Relaxed crystal structures

MnFe3 (Fm-3m), relaxed in r2SCAN:
{"group": "Fm-3m", "cell": {"a": 5.853}, "sites": [["Mn", "4a", 0, 0, 0], ["Fe", "4b", 0.5, 0.5, 0.5], ["Fe", "8c", 0.25, 0.25, 0.25]]}

Mn3Fe (Pm-3n), relaxed in r2SCAN:
{"group": "Pm-3n", "cell": {"a": 4.732}, "sites": [["Fe", "2a", 0, 0, 0], ["Mn", "6c", 0.25, 0, 0.5]]}

Mn3Fe2 (P4132), relaxed in r2SCAN:
{"group": "P4_132", "cell": {"a": 6.403}, "sites": [["Fe", "8c", 0.0636, 0.0636, 0.0636], ["Mn", "12d", 0.125, 0.2012, 0.4512]]}

MnFe2 (Fd-3m), relaxed in r2SCAN:
{"group": "Fd-3m", "origin": 2, "cell": {"a": 6.779}, "sites": [["Mn", "8a", 0.125, 0.125, 0.125], ["Fe", "16d", 0.5, 0.5, 0.5]]}

Mn4Fe (P213), relaxed in r2SCAN:
{"group": "P2_13", "cell": {"a": 6.465}, "sites": [["Fe", "4a", 0.0613, 0.0613, 0.0613], ["Mn", "4a", 0.6915, 0.6915, 0.6915], ["Mn", "12b", 0.1284, 0.1971, 0.4486]]}

Mn4Fe3 (P6/mmm), relaxed in r2SCAN:
{"group": "P6/mmm", "cell": {"a": 4.713, "c": 4.781}, "sites": [["Fe", "3f", 0.5, 0, 0], ["Mn", "2e", 0, 0, 0.2605], ["Mn", "2d", "1/3", "2/3", 0.5]]}

Mn5Fe2 (Cmmm), relaxed in r2SCAN:
{"group": "Cmmm", "cell": {"a": 4.704, "b": 8.276, "c": 4.745}, "sites": [["Fe", "4e", 0.25, 0.25, 0], ["Mn", "2b", 0.5, 0, 0], ["Mn", "4k", 0, 0, 0.2625], ["Mn", "4j", 0, 0.3296, 0.5]]}
